Relaxed surfaces of Al6RuGe2 (P-62m)

Miller indices refer to the conventional cell with roughly a = 6.8 Å, c = 3.7 Å. A slab's termination, or an adsorbate's site, needn't be the most stable one. Unless it was free, the lattice is the bulk crystal's, which may come from another functional.

A (10-10) slab (18 Al, 6 Ge and 3 Ru atoms), relaxed in r2SCAN:
27
Lattice="3.6924 0 0 0 6.7935 0 0 0 30.5909" pbc="T T F"
Ge 1.846 0.002 7.291
Al 0 5.16 7.577
Al 1.846 2.413 8.014
Ru 0 3.361 9.32
Al 0 0.741 9.428
Al 1.846 5.136 9.496
Al 1.846 2.5 10.851
Ge 1.846 6.776 11.403
Al 0 4.558 11.646
Al 0 1.264 13.105
Ge 1.846 3.371 13.31
Al 1.846 5.923 13.816
Al 1.846 1.696 15.295
Al 0 4.243 15.295
Ru 0 6.777 15.295
Al 1.846 5.923 16.775
Ge 1.846 3.371 17.281
Al 0 1.264 17.486
Al 0 4.558 18.945
Ge 1.846 6.776 19.188
Al 1.846 2.5 19.739
Al 1.846 5.136 21.095
Al 0 0.741 21.163
Ru 0 3.361 21.271
Al 1.846 2.413 22.577
Al 0 5.16 23.014
Ge 1.846 0.002 23.3

A (20-21) slab (30 Al, 10 Ge and 5 Ru atoms), relaxed in r2SCAN with the first 14 atoms held:
45
Lattice="6.7935 0 0 3.3967 9.4419 0 0 0 27.0678" pbc="T T F"
Ge 3.397 5.998 11.617
Al 2.125 3.482 11.812
Al 1.679 0.666 12.383
Al 5.522 7.292 12.955
Ge 6.793 4.776 13.15
Ru 3.397 2.11 13.534
Al 5.939 2.11 13.534
Al 4.256 4.481 13.521
Al 7.653 9.181 13.547
Ge 3.397 8.886 13.917
Al 8.919 6.37 14.112
Al 1.679 3.554 14.684
Al 2.125 0.738 15.256
Ge 6.793 7.664 15.451
Al 4.764 6.818 7.49
Al 4.741 4.315 7.955
Al 2.245 5.731 8.048
Ge 3.334 8.619 8.429
Ru 6.62 5.69 8.762
Al 7.639 8.002 8.942
Ge 3.261 2.803 9.176
Al 7.721 3.614 9.321
Al 1.843 0.535 9.624
Al 5.042 7.252 10.097
Al 5.381 4.384 10.631
Ge 6.749 1.918 10.97
Al 7.632 6.173 11.064
Al 9.321 8.599 11.141
Al 4.217 1.565 11.211
Ru 6.797 8.639 11.192
Al 4.267 7.319 15.771
Al 4.187 2.551 15.917
Ru 3.389 4.961 15.911
Al 5.921 4.953 15.86
Ge 6.707 2.265 16.131
Al 8.237 6.137 16.839
Al 1.918 3.45 17.448
Al 0.588 0.168 17.457
Ge 2.963 1.11 17.746
Al 8.069 8.759 17.789
Ru 3.303 7.364 18.037
Al 4.393 5.194 18.181
Ge 6.805 4.696 18.637
Al 5.689 7.66 18.586
Al 8.207 6.648 19.451

A (21-30) slab (30 Al, 10 Ge and 5 Ru atoms), relaxed in r2SCAN with the first 22 atoms held:
45
Lattice="3.6924 0 0 0 17.9739 0 0 0 27.4988" pbc="T T F"
Al 0 1.764 11.394
Al 1.846 9.327 11.683
Al 1.846 13.798 11.657
Al 0 16.044 11.68
Ge 1.846 3.852 11.862
Al 1.846 6.404 12.246
Al 0 11.72 12.512
Ge 1.846 0 12.603
Ru 0 14.122 13.345
Al 0 8.184 13.618
Al 1.846 2.243 13.881
Al 0 4.49 13.904
Al 1.846 15.746 13.907
Ge 1.846 10.271 14.086
Al 1.846 12.824 14.469
Al 0 0.165 14.736
Ge 1.846 6.419 14.827
Ru 0 2.568 15.568
Al 0 14.603 15.841
Al 1.846 4.191 16.131
Al 1.846 8.662 16.105
Al 0 10.909 16.127
Al 1.846 1 7.353
Al 0 3.631 7.741
Ge 1.846 5.246 7.961
Al 0 16.737 8.73
Ru 0 1.317 8.778
Al 1.846 2.967 9.527
Al 1.846 7.255 9.473
Ge 1.846 15.368 9.603
Al 0 9.978 9.935
Al 1.846 0.056 10.108
Al 0 5.228 10.258
Ge 1.846 11.605 10.316
Ru 0 7.697 11.011
Ge 1.846 16.642 16.342
Al 1.846 1.193 16.527
Al 0 6.488 16.902
Ge 1.846 12.902 17.063
Al 0 3.599 17.89
Ru 0 8.94 17.863
Al 1.846 10.683 18.265
Ge 1.846 5.078 18.687
Al 1.846 7.599 18.768
Al 0 10.029 20.104
